Relaxed point defects in ScMn2Sb3Ni2Co2 (I-4m2)

Each is one defect in a periodic cell, named by the atoms that it adds and removes. Nearby atoms may have rearranged, and its site needn't be the most stable one. Unless it was free, the lattice is the bulk crystal's, which may come from another functional.

One Co vacancy (Co9Mn10Ni10Sb15Sc5, net moment 48.5 μB), relaxed in r2SCAN:
49
Lattice="8.4786 -4.2393 0 -6.3589 -2.1196 8.9853 -8.4786 -16.9571 17.9705" pbc="T T T"
Mn 6.359 -6.359 2.988
Sb 4.24 -4.246 2.975
Co 4.235 -6.37 4.497
Co -2.089 -4.207 4.492
Co 2.12 -4.239 4.493
Mn 4.239 -8.519 5.966
Sb 2.113 -6.359 6.01
Mn 0.002 -4.236 5.996
Ni -0.033 -6.362 7.422
Ni 4.239 -10.598 7.492
Sc 2.122 -10.59 8.971
Sb -4.237 -8.484 8.994
Sb 0 -8.479 8.985
Sc -2.122 -6.367 8.971
Sb -4.242 -4.234 8.994
Ni 2.116 -12.715 10.523
Ni -2.116 -8.512 10.549
Ni -6.362 -4.206 10.549
Sb 2.12 -14.837 11.961
Mn -0.04 -12.717 12.005
Sb -2.121 -10.667 12.025
Mn -4.242 -8.476 11.975
Sb -6.359 -6.352 11.96
Co 0.032 -14.868 13.478
Co -4.271 -10.567 13.478
Co -6.37 -8.475 13.474
Sb -4.17 -12.719 14.931
Sb -8.548 -8.477 14.931
Sb 0.007 -16.957 14.996
Mn -2.119 -14.797 14.951
Mn -6.359 -10.598 14.982
Ni -2.116 -16.953 16.433
Ni -6.325 -12.714 16.407
Sb -2.125 -19.079 17.962
Sc -8.486 -16.954 17.985
Sc -4.239 -16.957 17.971
Sb -6.353 -14.835 17.962
Sc -8.471 -12.721 17.985
Ni -4.236 -19.08 19.508
Ni -8.479 -14.837 19.464
Mn -6.356 -19.079 20.96
Sb -8.477 -16.888 21.01
Mn -10.558 -14.838 20.99
Co -8.475 -19.065 22.467
Co -10.629 -16.989 22.463
Co -12.706 -14.841 22.459
Sb -10.598 -19.077 23.98
Mn -12.72 -16.96 23.966
Ni -12.721 -19.08 25.418
